Relaxed structures: amorphous Al55Si36La9 oxide

A learned potential made each cell by melting and quenching, and set its density. DFT then relaxed only the atoms.

A cell of the glass (Al17La3O52Si11), relaxed in r2SCAN:
83
Lattice="10.3556 0 0 0 10.3556 0 0 0 10.3556" pbc="T T T"
Si 1.733 0.766 0.049
O 4.545 6.527 0.222
Al 8.675 7.025 0.236
O 3.26 0.39 0.351
O 5.068 3.949 0.377
O 0.032 7.515 0.547
O 9.168 5.477 0.838
Si 3.132 7.128 0.818
Al 6.81 0.87 1.211
Al 9.056 3.813 1.229
O 7.492 7.774 1.231
O 1.14 1.414 1.416
O 2.154 6.058 1.484
O 5.857 9.695 1.477
O 0.479 3.906 1.714
Al 0.409 5.898 1.716
Al 4.127 10.132 1.727
O 5.394 1.769 1.793
Si 4.759 3.258 1.804
O 3.567 8.348 1.81
O 8.34 0.578 1.99
O 3.145 3.139 2.005
Si 1.574 2.776 2.183
O 7.969 3.473 2.511
Al 6.659 8.459 2.575
O 5.45 4.095 3.027
O 10.14 6.249 3.328
O 10.064 9.205 3.374
Si 8.917 10.312 3.369
O 5.47 7.554 3.511
O 3.824 10.195 3.462
O 1.378 2.448 3.738
Si 6.975 4.043 3.654
Al 3.662 8.377 3.73
O 7.538 9.465 3.935
Al 0.389 7.742 4.114
O 2.081 7.858 4.1
O 7.461 5.476 4.261
O 9.295 1.109 4.463
Al 10.326 2.45 4.807
O 7.018 2.999 4.911
Al 9.127 5.685 5.029
La 3.131 1.287 5.198
Al 5.722 7.084 5.24
O 10.086 4.15 5.284
O 4.328 8.249 5.465
O 9.887 7.209 5.614
Al 7.453 9.527 5.798
O 4.767 2.382 6.12
O 1.045 2.159 6.224
Si 6.349 2.245 6.185
O 2.661 4.549 6.206
O 6.855 7.948 6.185
O 6.792 0.709 6.321
O 5.258 5.633 6.373
Al 1.05 3.989 6.579
O 2.539 9.731 6.64
O 8.31 5.747 6.809
Si 3.557 8.482 6.899
O 8.821 9.282 6.859
Si 3.658 5.485 7.039
O 3.013 6.963 7.176
Al 9.053 7.474 7.27
La 0.342 0.015 7.401
Al 6.83 5.045 7.386
O 6.889 3.144 7.549
O 9.249 1.741 7.982
O 4.611 8.865 8.047
O 0.468 4.274 8.15
O 0.309 7.952 8.213
O 3.9 4.872 8.533
Al 7.794 2.123 8.85
Al 10.317 2.848 8.907
O 6.37 5.503 9.009
O 8.238 7.53 8.964
O 1.366 1.813 9.23
La 6.337 8.774 9.34
Si 4.959 5.2 9.718
Si 0.886 8.178 9.688
O 6.956 0.921 9.803
O 2.425 7.765 9.86
O 0.851 9.822 9.894
O 8.879 2.997 10.054

A cell of the glass (Al17La3O52Si11), relaxed in r2SCAN:
83
Lattice="10.3556 0 0 0 10.3556 0 0 0 10.3556" pbc="T T T"
Al 7.965 5.977 0.041
O 6.117 5.67 0.096
O 4.242 10.291 0.104
O 8.469 4.327 0.157
O 0.322 6.957 0.246
Al 1.878 1.984 0.369
O 4.869 7.879 0.609
O 3.21 2.828 1.237
O 3.782 5.445 1.242
Si 5.088 6.399 1.191
O 2.034 0.278 1.266
O 0.352 2.052 1.345
O 7.86 2.089 1.294
O 8.309 6.987 1.485
Al 3.327 9.383 1.542
Al 9.98 7.641 1.671
La 5.396 1.677 1.793
O 10.025 9.307 1.928
Al 0.548 0.401 2.209
Al 9.275 2.569 2.211
Si 3.362 4.158 2.17
O 5.801 6.556 2.616
O 7.026 9.33 2.625
Al 7.167 7.621 2.694
O 4.099 0.103 2.835
O 3.098 8.137 2.872
O 2.103 4.594 3.098
O 4.556 3.702 3.172
O 9.346 1.122 3.263
O 0.089 7.063 3.349
O 9.162 3.828 3.367
Al 7.916 0.08 3.57
O 1.369 0.503 3.904
Al 1.224 5.853 3.999
O 6.627 1.273 4.078
Al 3.086 0.336 4.238
O 7.807 7.243 4.389
Si 3.441 7.881 4.414
Al 9.464 7.913 4.636
O 9.02 9.639 4.746
Al 10.263 0.653 4.932
Si 9.588 3.807 4.913
O 2.67 6.52 4.855
O 4.002 1.646 5.036
O 4.963 7.76 5.113
O 0.354 4.919 5.159
O 3.216 9.266 5.347
Si 5.619 1.398 5.358
La 3.656 4.15 5.401
O 10.11 2.35 5.492
Al 6.472 6.939 5.503
O 5.948 5.29 5.689
O 8.321 4.117 5.904
O 5.928 2.812 6.134
O 0.083 7.779 6.052
O 5.733 0.099 6.257
Si 6.831 4.144 6.468
O 0.456 0.065 6.593
Al 4.839 9.016 6.551
O 6.558 7.907 7
O 2.091 3.936 7.153
Si 0.059 8.937 7.167
O 8.914 9.079 7.754
La 0.268 2.245 7.925
O 6.792 4.484 8.008
O 4.095 9.08 8.187
Si 7.636 8.233 8.267
O 1.112 8.565 8.395
O 4.039 4.439 8.722
Si 2.43 4.506 8.653
O 2.053 6.101 8.836
O 8.14 6.875 8.936
O 8.657 2.157 9.01
O 1.927 1.021 9.138
Al 5.635 4.368 9.279
O 6.801 9.169 9.258
Al 2.757 9.861 9.264
O 1.573 3.536 9.641
Si 1.459 7.403 9.58
Al 5.176 9.026 9.679
O 6.175 2.898 10.056
Si 7.837 2.859 10.18
O 2.482 8.424 10.354

A cell of the glass (Al16La2O49Si11), relaxed in r2SCAN:
78
Lattice="10.1175 0 0 0 10.1175 0 0 0 10.1175" pbc="T T T"
O 2.558 1.282 0.124
Al 5.804 1.65 0.133
Si 8.858 2.355 0.236
O 6.917 8.115 0.191
Al 1.025 0.375 0.531
Al 2.965 3.035 0.478
Al 3.531 9.901 0.495
O 9.094 4.024 0.564
O 7.373 1.967 0.697
O 4.831 6.431 0.686
O 9.998 1.557 1.035
O 5.017 0.441 1.235
O 8.491 6.261 1.305
Si 7.613 7.654 1.549
O 2.16 9.369 1.567
Si 9.003 4.845 2.054
O 8.528 8.873 2.138
O 3.071 3.259 2.206
Si 4.983 6.485 2.266
O 0.354 4.891 2.672
O 6.46 7.203 2.668
O 5.082 4.966 2.896
O 3.882 7.365 3.009
Al 5.272 0.582 3.061
Si 4.316 3.547 3.141
O 7.953 4.236 3.059
O 5.422 2.346 3.182
Al 2.571 8.58 3.255
Si 8.382 9.669 3.579
O 6.78 10.025 3.716
O 3.89 9.874 3.798
O 9.382 0.804 3.861
O 1.401 7.276 3.881
Al 0.987 5.597 4.083
O 3.975 3.687 4.743
O 8.73 8.527 4.686
O 1.585 9.489 4.711
Al 0.644 0.841 4.934
La 6.962 3.64 4.947
O 2.116 1.801 5.215
Al 0.199 7.869 5.202
O 9.904 6.079 5.334
O 1.605 4.4 5.41
La 6.111 7.953 5.371
Al 3.298 10.013 5.591
Si 2.754 3.22 5.707
O 6.876 5.799 6.004
O 4.748 0.898 6.053
O 9.151 3.398 6.118
O 3.932 8.347 6.118
Al 0.079 4.747 6.417
O 7.272 1.638 6.451
O 0.018 0.761 6.675
O 0.307 8.272 6.904
Si 6.045 0.689 6.997
Al 8.871 1.982 7.11
O 6.557 9.314 7.106
O 3.249 3.158 7.224
O 2.375 9.783 7.347
O 5.904 4.076 7.567
Si 6.562 5.565 7.603
Si 0.747 9.637 7.604
Al 3.29 8.2 7.755
O 5.551 6.76 8.039
O 0.413 4.975 8.096
Al 4.683 3.038 8.198
O 2.575 6.684 8.218
O 5.59 1.395 8.449
O 7.871 5.598 8.529
O 8.997 2.281 8.77
Si 1.658 5.667 9.056
O 0.487 9.754 9.171
O 4.103 8.772 9.328
Al 9.276 5.501 9.493
Al 5.434 7.535 9.604
O 2.364 4.387 9.725
O 4.643 2.99 9.988
O 0.579 6.373 10.032

A cell of the glass (Al17La3O52Si11), relaxed in r2SCAN:
83
Lattice="10.3556 0 0 0 10.3556 0 0 0 10.3556" pbc="T T T"
Si 0.28 4.362 0.191
O 6.525 5.131 0.22
O 0.531 0.833 0.386
O 1.849 3.754 0.6
O 3.316 0.834 0.828
Si 3.197 4.783 0.798
Al 10.305 7.378 0.775
O 6.819 8.559 0.859
O 4.394 3.709 0.982
Al 1.797 1.751 1.136
O 6.812 2.656 1.116
Si 5.947 4.045 1.291
O 9.813 4.129 1.611
O 1.372 7.856 1.584
O 3.874 8.363 1.615
O 9.209 6.713 1.926
O 3.03 5.752 2.102
Si 2.75 7.36 2.215
Al 4.009 10.106 2.185
Si 6.789 8.821 2.496
La 9.109 1.571 2.682
Si 9.584 5.366 2.717
O 5.673 9.982 2.693
O 1.289 1.992 2.811
O 5.98 4.395 2.912
O 8.243 9.475 3.081
O 6.557 7.39 3.198
O 4.174 2.28 3.427
O 0.585 5.492 3.559
O 2.827 10.324 3.556
O 8.39 4.941 3.661
Al 6.877 5.789 3.768
O 2.633 7.54 3.878
Al 2.639 1.773 4.015
O 7.267 1.982 4.129
Al 5.619 2.914 4.062
Al 1.137 6.738 4.548
O 0.398 8.379 4.512
Al 2.101 9.138 4.611
Al 9.173 9.192 4.603
O 9.708 0.515 4.924
O 6.475 5.627 5.411
O 2.376 2.202 5.684
Si 7.013 1.784 5.804
O 5.746 2.776 5.832
O 3.973 5.698 6.019
O 8.411 8.371 5.964
O 1.271 6.296 6.237
O 2.37 9.377 6.245
O 6.802 0.257 6.258
Si 5.466 6.234 6.467
Al 9.771 1.143 6.579
O 8.368 2.314 6.621
O 5.56 7.853 6.609
Al 6.915 8.955 6.786
Si 2.669 5.786 6.985
O 0.352 2.581 7.154
Si 2.036 2.685 7.188
O 2.346 4.278 7.515
La 9.692 7.408 7.762
Al 2.627 8.783 7.816
O 9.7 0.096 7.949
O 3.043 7.057 7.921
Al 9.14 3.383 8.004
O 8.589 5.126 8.031
O 5.81 5.692 8.001
O 2.684 1.781 8.391
O 7.343 8.59 8.491
O 1.145 8.751 8.741
Al 7.038 4.801 8.865
O 3.853 9.51 8.865
O 7.437 3.039 8.954
Al 3.829 0.841 9.378
Al 0.196 10.069 9.436
O 5.474 1.371 9.48
O 10.06 3.356 9.496
La 4.937 7.471 9.621
Si 6.882 1.876 9.992
O 3.531 5.764 9.983
Al 7.823 9.299 10.012
O 0.305 5.93 10.121
O 9.49 8.692 10.197
O 7.923 0.677 10.306

A cell of the glass (Al17La3O52Si11), relaxed in r2SCAN:
83
Lattice="10.3556 0 0 0 10.3556 0 0 0 10.3556" pbc="T T T"
Si 0.399 3.156 0
O 10.111 4.63 0.18
O 9.805 1.946 0.475
Si 3.528 0.054 0.633
La 6.131 7.613 0.647
La 2.485 5.931 0.698
O 1.832 3.254 0.8
O 7.415 4.708 1.048
Al 6.409 0.609 1.132
O 0.493 7.45 1.138
O 5.022 9.862 1.088
O 6.154 2.272 1.316
O 2.673 0.604 1.914
Si 6.802 3.554 2.009
O 4.488 7.089 2.094
Al 2.237 2.403 2.298
O 7.407 0.258 2.515
Si 0.598 7.884 2.725
O 5.519 4.25 2.78
O 0.252 9.429 2.948
O 2.173 7.47 2.97
O 7.857 2.88 3.118
O 2.798 4.252 3.081
O 3.867 2.106 3.272
O 0.808 2.213 3.321
Si 3.748 7.626 3.454
Si 4.253 3.677 3.59
Si 7.567 1.351 3.706
O 10.145 6.828 3.681
Al 0.332 0.578 3.802
O 4.068 9.165 3.817
Al 3.524 0.44 3.969
O 8.93 0.779 4.564
O 4 6.579 4.639
O 6.337 1.426 4.725
O 1.835 0.335 4.82
La 0.753 4.461 4.783
O 4.61 3.816 5.194
Al 9.5 7.087 5.351
O 8.23 5.94 5.575
O 9.368 8.768 5.564
O 3.892 1.187 5.688
Al 4.168 5.442 5.917
Al 5.458 2.208 6.037
Si 8.913 10.184 6.075
Si 2.341 1.014 6.272
O 9.557 3.611 6.345
O 0.47 6.404 6.291
O 1.579 2.477 6.462
O 2.522 5.018 6.484
Al 8.097 4.615 6.62
O 6.775 3.335 6.716
O 10.079 0.651 6.794
O 7.561 10.093 6.905
O 5.13 6.132 7.185
Al 10.084 2.287 7.392
O 2.271 0.054 7.542
Al 1.643 6.461 7.6
O 3.107 7.701 7.729
O 5.485 1.149 7.793
Al 2.197 3.759 7.827
O 3.712 2.956 7.93
Si 4.628 7.237 8.225
Al 6.476 10.072 8.232
Al 7.238 3.116 8.427
O 8.593 1.98 8.496
O 8.063 4.699 8.487
O 5.624 8.534 8.507
Al 2.105 9.022 8.56
O 0.789 2.913 8.741
O 0.865 7.721 8.738
Si 4.684 2.144 8.884
O 2.02 5.241 8.872
O 5.836 3.118 9.39
O 4.498 6.619 9.743
Al 8.944 0.793 9.813
O 9.771 9.676 9.774
O 7.174 0.163 9.908
O 3.901 1.321 10.02
Al 9.969 8.004 10.018
Al 8.535 5.264 10.134
O 8.465 7.029 10.14
O 2.781 9.267 10.147

A cell of the glass (Al17La3O52Si11), relaxed in r2SCAN:
83
Lattice="10.3556 0 0 0 10.3556 0 0 0 10.3556" pbc="T T T"
Al 8.824 3.105 0.004
O 7.506 4.422 0.235
O 5.041 4.064 0.381
O 7.553 8.196 0.381
Al 3.395 4.46 0.894
O 2.622 8.219 0.95
Al 1.094 9.11 1.093
Si 2.79 1.489 1.245
La 9.207 6.187 1.364
O 1.483 0.49 1.548
Al 6.268 4.746 1.458
O 3.808 5.996 1.64
Al 10.211 1.549 1.684
O 2.504 3.086 1.727
O 8.812 2.83 1.757
Si 6.693 7.927 1.759
O 5.128 8.273 1.845
O 4.112 0.993 1.939
O 6.874 6.321 1.901
Si 3.652 7.55 2.038
O 9.215 0.207 2.118
O 10.32 8.242 2.22
O 7.712 8.509 2.886
O 6.043 4.03 2.981
Si 9.179 9.241 2.971
O 0.416 2.399 3.201
Al 9.185 3.281 3.39
O 9.474 5.048 3.503
O 3.014 7.756 3.515
Al 4.353 1.004 3.694
Al 2.061 3.229 3.661
O 3.495 4.221 3.846
Si 5.024 4.48 4.11
O 5.929 1.535 4.154
O 2.826 1.742 4.302
O 5.139 6.063 4.441
O 4.38 9.79 4.359
O 9.608 9.396 4.516
O 8.245 2.761 4.754
Si 3.311 8.745 4.794
O 1.033 3.904 5.071
Al 10.214 5.21 5.142
Si 6.794 2.25 5.263
O 1.894 9.375 5.291
O 5.681 3.671 5.498
Al 0.393 8.532 5.47
O 0.432 6.816 5.564
La 1.094 1.535 5.845
Si 5.04 6.669 5.932
O 3.965 7.883 6.038
O 6.553 6.917 6.355
O 9.074 5.426 6.586
O 6.904 1.62 6.719
O 4.302 5.606 6.965
Al 5.172 4.116 7.152
O 10.287 8.583 7.234
Al 7.541 5.906 7.333
Al 9.983 6.813 7.36
O 2.565 1.657 7.496
O 6.639 4.608 8.014
O 0.331 0.595 8.09
O 0.88 3.483 8.229
Al 6.852 0.823 8.311
O 4.813 3.012 8.408
O 0.889 6.214 8.386
O 8.356 7.059 8.447
O 2.271 9.108 8.353
Al 3.937 1.471 8.535
Si 0.692 9.418 8.462
O 7.675 9.643 8.494
O 5.217 0.395 8.724
La 3.515 7.375 8.839
Al 1.208 1.901 8.942
O 5.772 7.617 8.969
Si 7.263 8.228 9.086
Si 0.963 4.786 9.153
O 7.486 2.215 9.386
Al 6.277 3.559 9.445
O 2.388 4.956 9.927
O 0.23 8.971 9.944
O 2.769 1.613 9.965
O 10.032 4.667 10.186
O 10.341 2.035 10.313
